Relaxed crystal structures

Na(NH3)H (Cc), relaxed in r2SCAN:
{"group": "Cc", "cell": {"a": 5.437, "b": 6.261, "c": 6.771, "beta": 97.34}, "sites": [["Na", "4a", 0.979, 0.3069, 0.8333], ["N", "4a", 1.0518, 0.9451, 0.9638], ["H", "4a", 0.0788, 0.4034, 0.1695], ["H", "4a", 0.9011, 0.9557, 0.0401], ["H", "4a", 0.2043, 0.9222, 0.067], ["H", "4a", 1.0291, 0.811, 0.8759]]}

Na(NH3)NH2 (Cc), relaxed in r2SCAN:
{"group": "Cc", "cell": {"a": 7.808, "b": 7.253, "c": 7.82, "beta": 135.69}, "sites": [["Na", "4a", 0, 0.8772, 0], ["N", "4a", 0.0589, 0.1159, 0.2444], ["N", "4a", 0.0156, 0.5987, 0.2061], ["H", "4a", 0.1925, 0.1926, 0.2825], ["H", "4a", 0.9054, 0.1928, 0.1109], ["H", "4a", -0.0182, 0.6741, 0.2891], ["H", "4a", 0.0991, 0.4816, 0.3085], ["H", "4a", 0.8476, 0.5518, 0.045]]}

Na(NH3)NH2 (Cc), relaxed in r2SCAN:
{"group": "Cc", "cell": {"a": 6.792, "b": 6.893, "c": 7.217, "beta": 123.25}, "sites": [["Na", "4a", 0.375, 0.0635, 0.315], ["N", "4a", 0.1186, 0.3771, 0.2005], ["N", "4a", 0.0358, 0.8476, 0.121], ["H", "4a", 0.2291, 0.3905, 0.3681], ["H", "4a", 0.0103, 0.2657, 0.1839], ["H", "4a", 0.8928, 0.863, 0.1338], ["H", "4a", 0.0774, 0.7029, 0.1425], ["H", "4a", 0.9736, 0.8753, 0.9595]]}

Na(NH3)H (Cc), relaxed in r2SCAN:
{"group": "Cc", "cell": {"a": 6.207, "b": 6.356, "c": 6.917, "beta": 117.93}, "sites": [["Na", "4a", 0.375, 0.1029, 0.315], ["H", "4a", 0.1385, 0.416, 0.1711], ["N", "4a", 0.0459, 0.8791, 0.0672], ["H", "4a", 0.9023, 0.9003, 0.1009], ["H", "4a", 0.0949, 0.7234, 0.0925], ["H", "4a", 0.9662, 0.9043, 0.9028]]}

Na(NH3)NH2 (Pmn21), relaxed in r2SCAN:
{"group": "Pmn2_1", "cell": {"a": 4.622, "b": 5.122, "c": 6.098}, "sites": [["Na", "2a", 0, 0.8889, 0.309], ["N", "2a", 0, 0.9571, 0.6898], ["N", "2a", 0, 0.4683, 0.1169], ["H", "2a", 0, 0.941, 0.8566], ["H", "2a", 0, 0.1555, 0.6671], ["H", "2a", 0, 0.5276, 0.9577], ["H", "4b", 0.1755, 0.3465, 0.1321]]}

Na(NH3)NH2 (Cm), relaxed in r2SCAN:
{"group": "Cm", "cell": {"a": 6.366, "b": 4.633, "c": 5.082, "beta": 97.35}, "sites": [["Na", "2a", 0.309, 0, 0.925], ["N", "2a", 0.6787, 0, 0.0062], ["N", "2a", 0.1397, 0, 0.4566], ["H", "2a", 0.8344, 0, 0.085], ["H", "2a", 0.6866, 0, 0.8059], ["H", "2a", 0.9944, 0, 0.5198], ["H", "4b", 0.1388, 0.1757, 0.3336]]}
